Relaxed surfaces of Zn2SiO4 (R-3)

Miller indices refer to the conventional cell with roughly a = 13.9 Å, c = 9.3 Å. A slab's termination, or an adsorbate's site, needn't be the most stable one. Unless it was free, the lattice is the bulk crystal's, which may come from another functional.

A (21-31) slab (72 O, 18 Si and 36 Zn atoms), relaxed in r2SCAN+rVV10:
126
Lattice="8.5999 0 0 0.6957 14.7201 0 0 0 25.9781" pbc="T T F"
O 2.86 7.978 7.18
O 1.462 1.278 7.311
O 5.461 8.422 7.592
O 8.829 12.507 7.585
Zn 1.234 14.138 7.612
Zn 3.254 1.575 7.728
O 8.279 3.264 7.651
Zn 2.739 6.312 7.75
O 4.634 2.787 7.751
Zn 7.102 9.141 7.974
O 8.609 8.078 8.109
O 2.912 13.088 8.09
Si 3.998 8.547 8.19
Zn 2.202 11.298 8.259
Si 0.409 2.037 8.36
Zn 7.42 4.646 8.447
O 2.994 4.709 8.517
O 3.641 10.089 8.632
O 8.112 0.728 8.743
O 6.823 10.925 8.693
Si 4.437 3.937 8.836
O 5.643 5.062 8.893
Si 8.151 11.862 8.918
O 3.432 0.379 9.261
O 8.733 5.769 9.383
O 0.768 10.885 9.439
O 3.938 7.523 9.544
Si 3.467 13.644 9.523
Si 8.572 7.407 9.556
O 1.157 2.616 9.741
Zn 5.107 10.883 9.654
Zn 1.549 4.5 9.878
Zn 5.555 6.618 10.144
O 7.774 12.968 10.054
O 4.609 12.683 10.177
O 4.308 3.326 10.349
O 7.11 7.739 10.257
Zn 8.989 14.425 10.369
O 1.08 8.004 10.599
O 2.194 13.652 10.562
Zn 3.976 1.471 10.745
Zn 1.167 9.895 11.029
Zn 2.782 7.249 11.103
Zn 6.175 13.363 11.086
O 2.364 5.37 11.397
O 5.153 9.922 11.374
O 5.484 0.539 11.507
Zn 0.991 2.126 11.671
Zn 6.828 8.997 11.704
O 8.061 0.982 11.788
O 2.691 10.708 11.922
Zn 4.939 4.05 12.039
O 5.544 5.909 12.034
O 2.627 1.208 12.098
O 8.183 10.321 12.086
Zn 2.313 12.583 12.195
Si 6.6 1.202 12.479
Si 3.953 9.829 12.48
O 3.445 8.285 12.608
O 6.323 2.801 12.694
O 6.544 12.371 12.702
O 0.81 3.723 12.812
Si 2.089 4.748 12.889
Si 7.902 11.565 13.089
O 9.181 12.59 13.166
O 3.448 3.942 13.276
O 3.668 13.512 13.284
O 6.547 8.028 13.37
Si 2.696 0.391 13.499
Si 6.038 6.484 13.498
Zn 7.679 3.73 13.783
O 6.669 0.385 13.881
O 1.808 5.992 13.892
O 4.447 10.404 13.944
Zn 5.053 12.263 13.94
O 7.3 5.605 14.056
O 1.235 0.61 14.19
Zn 3.163 7.316 14.274
Zn 9 14.187 14.307
O 3.811 1.054 14.471
O 4.838 6.391 14.604
O 7.628 10.943 14.581
Zn 3.816 2.95 14.892
Zn 8.825 6.418 14.95
Zn 7.209 9.064 14.875
Zn 5.32 0.122 15.233
O 7.797 2.661 15.416
O 8.911 8.309 15.379
Zn 1.002 1.888 15.609
O 5.683 12.987 15.629
O 2.881 8.574 15.721
O 5.383 3.63 15.801
Zn 4.436 9.695 15.834
O 2.217 3.345 15.924
Zn 8.442 11.813 16.1
O 8.834 13.697 16.237
Zn 4.884 5.43 16.324
O 6.053 8.79 16.434
Si 1.42 8.906 16.422
Si 6.524 2.669 16.455
O 0.623 5.428 16.539
O 1.258 10.544 16.596
O 5.863 1.214 16.717
Si 1.841 4.451 17.06
O 4.348 11.251 17.086
Si 5.555 12.375 17.142
O 1.183 0.864 17.235
O 3.168 5.387 17.285
O 6.35 6.224 17.346
O 6.997 11.604 17.462
Zn 2.571 11.667 17.531
Si 0.982 14.276 17.618
Zn 7.789 5.015 17.719
Si 5.993 7.765 17.788
O 7.079 3.225 17.888
O 1.382 8.235 17.869
Zn 2.889 7.172 18.004
Zn 6.041 0.018 18.25
Zn 7.252 10.001 18.228
O 5.358 13.526 18.227
O 1.713 13.049 18.327
Zn 0.157 2.175 18.366
O 1.162 3.805 18.393
O 4.53 7.891 18.386
O 7.834 0.315 18.667
O 7.131 8.335 18.799

A (21-31) slab (72 O, 18 Si and 36 Zn atoms), relaxed in r2SCAN+rVV10:
126
Lattice="8.5999 0 0 0.6957 14.7201 0 0 0 26.6125" pbc="T T F"
O 1.891 1.657 7.493
O 8.372 12.526 7.738
O 2.693 7.793 7.783
O 8.499 3.276 7.928
O 5.429 8.08 7.9
Zn 1.208 13.725 7.878
Zn 3.622 1.523 8.021
O 5.04 2.708 8.214
Zn 2.153 6.09 8.276
Zn 6.848 9.173 8.266
O 2.938 13.141 8.289
O 8.608 8.442 8.367
Si 0.725 2.036 8.529
Zn 1.685 9.568 8.487
Si 4.028 8.232 8.642
O 8.484 0.647 8.795
Zn 7.653 4.577 8.803
O 3.267 4.673 8.777
O 3.597 9.776 9.002
O 6.71 10.856 9.122
Si 8.05 11.835 9.142
Si 4.674 3.903 9.181
O 0.43 5.993 9.286
O 5.925 4.948 9.408
O 0.761 10.904 9.546
O 3.547 0.343 9.571
Si 8.668 7.543 9.733
Si 3.457 13.634 9.715
Zn 4.876 10.859 9.941
O 4.05 7.313 10.02
O 1.24 2.545 10.076
O 7.821 12.929 10.349
Zn 2.204 4.128 10.353
O 7.249 7.68 10.529
O 4.57 12.659 10.452
Zn 9.017 14.457 10.492
Zn 5.703 6.507 10.568
O 4.243 3.347 10.71
O 1.243 8.183 10.67
O 2.217 13.715 10.81
Zn 3.921 1.418 11.083
Zn 1.176 10.105 11.25
Zn 6.175 13.328 11.295
Zn 2.765 7.245 11.48
O 5.116 9.831 11.658
O 5.446 0.492 11.82
O 2.268 5.385 11.774
O 8.027 0.935 11.993
Zn 0.918 2.117 12.001
Zn 6.832 9.006 11.953
O 2.713 10.773 12.18
O 8.203 10.321 12.344
Zn 4.95 3.983 12.443
O 5.564 5.852 12.417
Zn 2.344 12.679 12.422
O 2.59 1.269 12.462
Si 6.597 1.139 12.752
Si 3.918 9.837 12.766
O 6.343 2.741 13.002
O 3.34 8.323 12.989
O 6.555 12.351 12.966
O 0.784 3.698 13.194
Si 2.052 4.729 13.275
Si 7.939 11.584 13.337
O 0.607 12.615 13.418
O 3.436 3.962 13.647
O 6.651 7.99 13.624
O 3.648 13.572 13.61
Si 6.073 6.476 13.847
Si 2.698 0.454 13.861
O 6.706 0.324 14.15
Zn 7.647 3.633 14.191
O 4.428 10.461 14.195
Zn 5.041 12.329 14.169
O 1.788 5.992 14.268
O 7.278 5.54 14.433
O 1.269 0.658 14.619
Zn 9.073 14.196 14.612
Zn 3.16 7.307 14.66
O 3.85 1.101 14.793
O 7.723 10.928 14.839
O 4.875 6.482 14.955
Zn 7.226 9.068 15.132
Zn 3.816 2.985 15.318
Zn 8.815 6.208 15.363
Zn 5.374 0.175 15.53
O 7.774 2.598 15.803
O 8.748 8.13 15.942
O 5.748 12.966 15.903
Zn 4.288 9.806 16.045
Zn 0.975 1.856 16.121
O 2.743 8.632 16.083
O 5.421 3.654 16.161
O 2.17 3.384 16.263
Zn 7.787 12.185 16.259
O 8.751 13.768 16.537
O 5.941 9 16.592
Zn 5.115 5.454 16.671
Si 6.534 2.679 16.897
Si 1.324 8.77 16.879
O 5.749 1.25 17.042
O 0.63 5.409 17.067
O 4.066 11.365 17.205
O 0.962 10.319 17.327
Si 5.318 12.409 17.431
Si 1.941 4.478 17.471
O 3.281 5.457 17.491
O 6.394 6.536 17.61
O 0.812 0.945 17.817
O 6.725 11.64 17.836
Zn 2.338 11.736 17.809
Si 5.963 8.081 17.971
Zn 8.306 6.745 18.126
Si 9.266 14.277 18.084
O 1.384 7.871 18.246
O 7.053 3.172 18.323
Zn 3.144 7.14 18.347
Zn 7.838 10.223 18.336
O 4.952 13.605 18.399
Zn 5.674 0.07 18.591
Zn 0.183 2.588 18.735
O 4.562 8.233 18.712
O 1.492 13.037 18.685
O 7.298 8.52 18.829
O 1.619 3.787 18.875
O 8.1 14.656 19.12

A (11-20) slab (48 O, 12 Si and 24 Zn atoms), relaxed in r2SCAN+rVV10:
84
Lattice="8.5999 0 0 3.3304 8.6505 0 0 0 27.902" pbc="T T F"
O 7.4 0.949 7.042
Zn 0.61 1.145 7.316
O 2.246 1.851 7.272
O 3.21 4.355 7.302
Si 2.576 3.149 8.147
Zn 3.679 5.73 8.389
Si 7.031 1.275 8.585
O 6.71 2.874 8.853
O 9.901 3.695 9.076
O 5.748 0.425 9.167
Zn 8.08 4.117 9.203
O 8.463 0.937 9.3
O 7.792 6.022 9.296
Zn 9.265 7.207 9.333
O 3.591 2.705 9.404
O 5.231 5.514 9.465
O 6.003 8.058 9.505
O 11.079 6.596 9.556
Zn 3.864 0.834 9.774
Zn 5.218 3.595 9.84
Si 6.362 6.575 9.96
Zn 0.449 0.612 11.047
Zn 1.696 3.458 10.981
Si 2.595 6.454 11.189
O 8.355 3.951 11.586
O 6.578 6.44 11.583
O 9.676 6.983 11.587
O 5.737 3.509 11.708
O 2.826 4.912 11.663
O 4.283 0.815 11.752
O 1.852 1.737 11.802
O 3.705 7.452 11.797
O 7.421 1.433 11.923
Zn 6.01 0.169 12.265
Si 7.18 2.993 12.262
Zn 8.261 5.815 12.288
Si 3.092 1.265 12.761
Zn 4.265 4.119 12.791
Zn 5.272 7.041 12.889
O 2.599 0.024 13.69
O 3.559 2.536 13.693
O 7.153 3.139 13.892
O 4.777 5.512 14.01
O 8.372 6.115 14.209
O 9.332 8.626 14.212
Zn 6.658 1.61 15.013
Zn 7.666 4.531 15.111
Si 8.838 7.386 15.141
Zn 3.669 2.835 15.614
Si 4.75 5.657 15.64
Zn 5.921 8.481 15.637
O 4.509 7.218 15.979
O 8.225 1.199 16.105
O 10.078 6.914 16.1
O 7.647 7.836 16.15
O 9.104 3.739 16.239
O 6.193 5.142 16.194
O 2.254 1.667 16.315
O 5.352 2.21 16.319
O 3.575 4.7 16.316
Si 9.335 2.197 16.713
Zn 10.235 5.193 16.921
Zn 11.481 8.038 16.855
Si 5.568 2.075 17.942
Zn 6.712 5.055 18.062
Zn 8.067 7.817 18.128
O 0.851 2.054 18.346
O 5.927 0.593 18.397
O 6.699 3.137 18.437
O 8.339 5.946 18.498
Zn 2.665 1.443 18.569
O 4.139 2.629 18.606
O 3.468 7.714 18.602
Zn 3.851 4.533 18.699
O 6.182 8.225 18.735
O 2.029 4.955 18.826
O 5.22 5.776 19.049
Si 4.899 7.376 19.317
Zn 8.251 2.921 19.513
Si 9.354 5.501 19.755
O 8.721 4.295 20.6
O 9.684 6.799 20.63
Zn 11.32 7.505 20.586
O 4.53 7.701 20.86

A (3-1-21) slab (72 O, 18 Si and 36 Zn atoms), relaxed in r2SCAN+rVV10:
126
Lattice="8.5999 0 0 -0.6957 14.7201 0 0 0 26.0478" pbc="T T F"
O 2.828 0.248 7.092
O 8.082 4.169 7.054
O 5.455 9.004 7.199
Zn 2.051 1.867 7.349
O 2.738 9.583 7.462
Zn 7.694 5.842 7.616
Zn 4.882 2.698 8.047
O 3.154 3.317 7.976
Zn 1.776 8.112 8.01
O 6.621 2.207 8.089
Si 4.115 8.996 8.076
O 0.141 7.369 8.225
Zn 6.517 10.127 8.193
Si 7.937 3.182 8.314
O 0.548 2.114 8.417
O 3.422 12.934 8.353
O 6.933 11.861 8.488
Si 2.686 14.319 8.458
O 3.604 7.488 8.559
Zn 6.324 0.424 8.912
O 6.531 6.634 8.92
O 4.5 0.785 9.031
O 7.108 14.271 9.446
Si 7.719 7.586 9.528
O 4.485 9.852 9.482
Si 3.093 3.901 9.555
Zn 4.71 6.37 9.576
O 7.784 4.015 9.72
O 4.688 4.361 9.681
O 2.111 5.116 9.685
O 7.374 9.139 9.743
Zn 3.794 11.649 9.652
O 1.559 14.331 9.674
Zn 0.715 0.72 9.783
Si 6.821 12.694 9.83
O 5.338 12.63 10.524
O 2.883 2.666 10.622
Zn 0.529 5.16 10.698
Zn 6.204 3.906 10.844
O -0.217 6.928 10.852
O 7.959 12.258 10.934
Zn 4.259 1.334 10.957
Zn 1.211 12.945 11.009
O 2.422 11.451 11.147
Zn 4.769 9.117 11.243
O 6.1 1.987 11.346
O 5.154 7.19 11.323
Zn 7.701 10.353 11.253
O 0.125 1.56 11.394
Zn 1.592 2.563 12.135
O 0.664 9.591 12.073
Si 7.344 1.361 12.234
Zn 4.838 13.374 12.234
O 3.357 14.656 12.216
O 6.077 10.096 12.296
Si 2.067 10.392 12.348
O 1.026 4.361 12.434
O 6.142 4.974 12.461
O 3.239 9.272 12.461
Zn 0.111 7.813 12.61
O 6.385 14.531 12.606
Si 5.731 6.555 12.694
O 0.934 13.908 12.702
O 6.97 7.375 13.346
Si 2.868 0.008 13.354
O 1.519 6.752 13.442
Zn 7.793 13.471 13.438
O 2.458 1.589 13.587
O 7.573 2.202 13.614
O 4.665 12.012 13.587
Si 5.837 10.891 13.7
Si 1.256 5.203 13.814
O 4.547 6.628 13.831
Zn 3.066 7.909 13.814
O 1.828 11.188 13.752
Zn 7.008 4 13.913
O 7.24 11.693 13.975
O 2.5 4.577 14.702
O -0.125 5.003 14.654
O 2.751 14.094 14.725
Zn 0.203 10.931 14.795
Zn 3.135 12.166 14.805
O 5.482 9.832 14.901
Zn 6.693 8.338 15.039
Zn 4.34 5.229 15.091
O -0.055 9.026 15.113
Zn 2.396 2.658 15.204
O -0.478 14.356 15.195
Zn 8.071 1.403 15.35
O 5.716 3.897 15.426
O 2.566 8.654 15.524
Si 1.083 8.59 16.218
O 0.816 2.549 16.328
Zn 7.885 5.844 16.265
O 0.53 12.145 16.305
O 6.489 1.447 16.363
O 3.912 2.202 16.367
O 6.345 6.953 16.374
Zn 4.11 9.635 16.396
Zn 3.89 0.194 16.472
Si 5.507 2.663 16.493
Si 0.185 13.697 16.52
O 0.796 7.013 16.602
O 3.419 11.432 16.566
O 4.1 5.779 17.017
Zn 2.276 6.14 17.136
O 1.373 14.65 17.128
O 4.3 13.795 17.489
O 8.052 4.449 17.631
Si 5.218 6.965 17.59
O 0.971 9.422 17.559
Si 0.663 3.381 17.734
O 4.482 8.35 17.694
O 7.763 13.914 17.823
Zn 1.387 11.157 17.854
Zn 3.718 3.865 18.001
O 1.979 4.357 17.958
Si 3.789 12.288 17.972
Zn 6.128 13.172 18.037
O 5.446 3.247 18.072
Zn 0.906 0.721 18.432
O 5.166 11.701 18.586
Zn 6.549 4.697 18.699
O 2.449 12.279 18.849
O 0.517 2.394 18.994
O 5.771 6.315 18.956

A (10-10) slab (72 O, 18 Si and 36 Zn atoms), relaxed in r2SCAN+rVV10 with the first 54 atoms held:
126
Lattice="9.2695 0 0 0 13.9008 0 0 0 25.88" pbc="T T F"
Zn 5.396 9.738 10.712
Zn 2.3 9.781 10.657
Si 8.495 9.783 10.736
O 6.942 2.271 10.755
O 2.327 11.716 10.804
O 8.507 11.406 10.884
O 3.852 2.495 10.983
O 0.762 2.185 11.063
Si 3.865 4.118 11.131
O 5.417 11.63 11.112
Zn 0.79 4.12 11.211
Zn 6.963 4.163 11.156
O 2.532 4.627 11.935
O 5.22 4.631 11.87
O 8.502 4.685 12.206
O 5.412 0.031 12.348
O 8.502 9.185 12.259
O 8.712 0.294 12.434
Si 0.775 1.245 12.394
Zn 3.873 1.202 12.421
Zn 6.97 1.175 12.357
O 2.532 8.98 12.445
O 2.131 0.349 12.469
O 5.22 8.921 12.474
Zn 8.48 12.246 12.634
Zn 2.307 12.315 12.643
Si 5.405 12.313 12.592
Zn 6.963 8.537 13.237
Zn 0.79 8.605 13.246
Si 3.865 8.538 13.288
O 7.139 6.601 13.411
O 0.557 6.656 13.446
O 4.049 11.93 13.406
O 6.737 11.872 13.435
Zn 5.396 5.749 13.459
Si 8.495 5.705 13.486
Zn 2.3 5.775 13.523
O 3.857 6.92 13.532
O 0.768 11.666 13.621
O 0.768 2.265 13.674
O 6.737 2.323 13.945
O 4.049 2.32 14.01
Zn 2.307 2.788 14.724
Si 5.405 2.833 14.749
Zn 8.48 2.83 14.669
O 8.507 4.765 14.817
O 3.852 9.221 14.768
O 5.417 4.456 14.897
O 0.762 9.445 14.996
O 2.327 4.68 15.125
O 6.942 9.136 15.076
Si 0.775 11.068 15.144
Zn 3.873 11.113 15.168
Zn 6.97 11.071 15.223
O 6.76 9.36 7.013
O 8.658 4.566 7.168
O 2.773 9.112 7.405
Zn 0.618 3.28 7.56
Zn 6.685 7.67 7.734
Zn 4.045 10.684 7.894
Zn 1.078 10.226 8.017
O 2.07 2.327 8.122
O 4.833 7.262 8.074
O 8.548 11.085 8.08
Si 7.073 10.395 8.163
O 2.407 11.631 8.205
O 8.301 6.947 8.284
O 5.782 11.38 8.328
O 5.616 1.978 8.447
O 8.39 2.008 8.504
Si 8.295 5.295 8.538
Si 3.481 8.111 8.512
Zn 5.089 5.497 8.864
Zn 3.81 2.226 8.958
Si 6.975 1.647 9.219
Zn 0.831 1.454 9.299
O 6.863 4.988 9.267
O 2.503 7.168 9.303
Zn 0.683 7.105 9.376
Zn 8.496 12.695 9.363
O 0.951 13.455 9.398
Si 2.365 12.69 9.477
O 3.622 13.678 9.455
O 7.039 13.878 9.494
O 3.75 4.521 9.56
O 0.234 5.187 9.646
O 3.947 9.326 9.583
Zn 5.371 13.002 9.628
O 7.166 9.497 9.732
O 0.54 9.196 9.915
O 8.73 11.655 15.965
O 2.103 11.354 16.148
O 9.036 1.763 16.234
O 5.519 2.43 16.32
Zn 3.898 7.849 16.252
O 5.323 11.525 16.297
O 2.231 6.974 16.386
O 5.647 7.173 16.425
Si 6.904 8.161 16.403
O 8.318 7.396 16.482
Zn 0.774 8.157 16.517
Zn 8.586 13.746 16.504
O 2.406 1.963 16.613
Zn 8.438 5.496 16.581
O 6.766 13.684 16.577
Si 2.295 5.303 16.661
Zn 5.459 4.724 16.922
Zn 4.181 1.454 17.016
Si 0.974 1.655 17.342
O 0.879 4.942 17.376
O 3.653 4.973 17.433
Si 5.789 12.74 17.368
O 0.968 0.004 17.596
O 3.487 9.472 17.552
O 6.862 9.22 17.675
Si 2.196 10.456 17.717
O 7.2 4.623 17.758
O 0.722 9.766 17.8
O 4.436 13.589 17.806
Zn 8.192 10.625 17.863
Zn 5.225 10.167 17.986
Zn 2.585 13.181 18.146
Zn 8.652 3.671 18.32
O 6.497 11.739 18.475
O 0.611 2.384 18.712
O 2.509 11.491 18.867

A (10-10) slab (72 O, 18 Si and 36 Zn atoms), relaxed in r2SCAN+rVV10 with the first 54 atoms held:
126
Lattice="9.2695 0 0 0 13.9008 0 0 0 27.9819" pbc="T T F"
Zn 2.3 2.83 11.708
Zn 5.396 2.788 11.762
Si 8.495 2.833 11.787
O 6.942 9.221 11.806
O 8.507 4.456 11.935
O 2.327 4.765 11.855
O 3.852 9.445 12.034
O 0.762 9.136 12.114
O 5.417 4.68 12.163
Si 3.865 11.068 12.182
Zn 6.963 11.113 12.207
Zn 0.79 11.071 12.261
O 5.22 11.581 12.921
O 2.532 11.578 12.986
O 8.502 2.235 13.31
O 8.502 11.636 13.257
O 5.412 6.981 13.399
Zn 6.97 8.126 13.408
Si 0.775 8.196 13.445
O 2.532 2.029 13.496
O 5.22 1.971 13.525
O 8.712 7.244 13.485
O 2.131 7.299 13.52
Zn 3.873 8.152 13.472
Si 5.405 5.363 13.643
Zn 8.48 5.295 13.685
Zn 2.307 5.364 13.694
Si 3.865 1.588 14.339
Zn 6.963 1.586 14.288
Zn 0.79 1.655 14.297
O 6.737 4.921 14.486
O 4.049 4.98 14.457
Zn 5.396 12.699 14.51
Si 8.495 12.656 14.537
O 0.557 13.607 14.497
O 7.139 13.552 14.462
Zn 2.3 12.726 14.574
O 3.857 13.87 14.583
O 0.768 4.716 14.672
O 0.768 9.216 14.725
O 6.737 9.274 14.996
O 4.049 9.27 15.061
Zn 8.48 9.781 15.72
O 3.852 2.271 15.819
Zn 2.307 9.738 15.775
Si 5.405 9.783 15.8
O 5.417 11.406 15.948
O 8.507 11.716 15.868
O 0.762 2.495 16.047
O 6.942 2.185 16.127
Si 0.775 4.118 16.195
Zn 3.873 4.163 16.219
O 2.327 11.63 16.176
Zn 6.97 4.12 16.274
O 1.517 9.714 6.903
Zn 9.233 10.153 7.862
O 3.449 1.986 8.069
Si 2.54 9.871 8.129
O 3.782 10.936 8.106
O 8.243 11.646 8.208
Zn 3.024 3.613 8.536
O 2.804 8.44 8.891
O 2.597 5.157 9.188
O 1.542 10.53 9.342
Zn 5.325 11.163 9.317
O 8.29 0.098 9.358
O 5.044 0.249 9.352
Si 3.717 1.124 9.422
O 8.502 8.936 9.484
O 5.796 9.154 9.487
Zn 2.521 12.153 9.537
Si 8.252 12.346 9.631
O 2.424 0.162 9.71
Zn 6.678 0.842 9.826
Zn 1.09 8.721 10.182
Zn 0.647 0.422 10.346
Zn 4.072 8.676 10.254
Si 7.128 8.666 10.262
O 6.862 11.909 10.39
O 7.071 6.972 10.472
Si 2.445 5.852 10.622
O 1.087 6.748 10.616
O 3.843 2.254 10.672
O 3.952 11.67 10.703
O 0.25 12.335 10.729
Zn 8.674 6.068 10.888
O 7.134 2.344 11.019
Zn 5.47 6.229 11.036
O 3.724 6.809 10.953
O 0.559 2.25 11.053
Zn 3.799 0.722 16.946
O 8.711 4.7 16.929
O 5.546 0.142 17.029
O 2.135 4.607 16.963
Zn 0.596 0.882 17.094
O 5.426 4.697 17.31
O 9.019 8.516 17.253
O 5.318 9.181 17.279
O 8.183 0.203 17.366
Si 6.824 1.098 17.36
O 2.199 13.879 17.51
Zn 8.622 6.528 17.636
O 2.407 8.943 17.592
Si 2.142 12.185 17.72
Zn 5.198 12.176 17.728
Zn 8.179 12.13 17.799
Zn 2.591 6.109 18.156
O 6.845 6.788 18.272
Si 1.017 8.505 18.35
Zn 6.749 8.698 18.445
O 3.474 11.697 18.495
O 0.767 11.916 18.498
Si 5.553 5.826 18.56
O 4.225 6.702 18.63
O 0.979 6.853 18.624
O 7.728 10.321 18.64
Zn 3.944 9.688 18.665
O 6.673 1.793 18.794
O 6.465 12.411 19.091
Zn 6.246 3.338 19.445
O 1.026 9.205 19.774
O 5.821 4.965 19.913
O 5.488 9.915 19.876
Si 6.729 10.98 19.853
Zn 0.036 10.699 20.12
O 7.753 11.137 21.079

A (10-11) slab (48 O, 12 Si and 24 Zn atoms), relaxed in r2SCAN+rVV10 with the first 47 atoms held:
84
Lattice="8.5999 0 0 -2.6347 8.1864 0 0 0 30.4082" pbc="T T F"
O 5.865 0.192 11.217
O 2.801 3.252 11.209
O 5.402 3.567 11.554
O 1.74 6.183 11.587
Zn -0.916 7.734 11.798
O 0.32 0.939 11.86
O -0.095 3.581 12.069
Zn 6.883 4.639 12.181
Si 3.978 3.344 12.329
Si 0.048 2.181 12.891
Zn 5.743 0.886 13.04
O 4.121 1.944 13.151
O 3.706 4.587 13.361
Zn 2.308 5.977 13.423
O -0.349 7.529 13.634
O 7.224 1.959 13.666
O 1.225 2.274 14.011
O 6.761 5.333 14.004
Zn 2.771 1.109 14.257
O 3.005 7.57 14.315
O 0.803 5.338 14.468
Si -0.574 6.205 14.569
Zn 5.008 4.878 14.788
Zn 1.184 3.666 15.362
Zn 6.865 2.352 15.526
O 5.156 3.22 15.787
Si 3.447 7.427 15.885
O 4.639 6.314 16.028
O 3.352 1.254 16.102
O -0.846 6.702 16.094
O 6.639 0.656 16.462
O -0.398 3.393 16.471
O 2.718 3.781 16.537
Si 3.909 2.669 16.68
O 2.201 6.875 16.778
Zn 0.492 7.743 17.039
Zn 6.172 6.43 17.203
Zn 2.348 5.218 17.777
Si -0.67 3.891 17.996
O 6.554 4.758 18.096
Zn 7.22 0.8 18.308
O 4.351 2.526 18.25
O 0.596 4.763 18.561
O -2.468 7.822 18.554
O 7.705 2.567 18.931
O 0.132 8.137 18.899
Zn 5.049 4.119 19.142
O -0.088 2.101 7.053
Zn 0.556 0.366 7.682
O -1.073 6.855 8.139
Zn 0.637 6.14 8.438
Si 0.134 2.728 8.517
O 5.653 4.992 8.756
O 0.602 4.26 8.939
O 1.32 1.71 9.02
O 2.132 7.019 9.084
O 5.391 7.624 9.099
Si 6.362 6.334 9.236
O 7.432 2.375 9.485
Zn 5.996 3.505 9.717
Zn 2.683 1.73 10.173
Zn 7.561 0.676 10.431
Si 2.015 7.467 10.61
O -1.59 6.16 10.781
O 3.285 0.154 10.852
Zn 1.22 4.425 10.86
O 3.728 5.564 19.134
O 5.841 0.044 19.512
Zn 4.156 1.16 19.697
Si -1.336 8.081 19.708
Zn 0.31 5.958 20.058
Si 3.284 6.713 20.203
O 1.201 1.248 20.539
O 6.165 4.053 20.64
Zn -0.272 2.321 20.737
O -1.297 6.749 20.693
O 1.882 6.413 20.893
O 4.389 7.001 21.405
O 4.799 1.86 21.478
Zn 5.884 5.762 21.75
Zn 6.296 0.541 21.779
Si 5.783 3.139 21.945
O 7.172 2.218 22.233
O 5.441 4.289 22.997
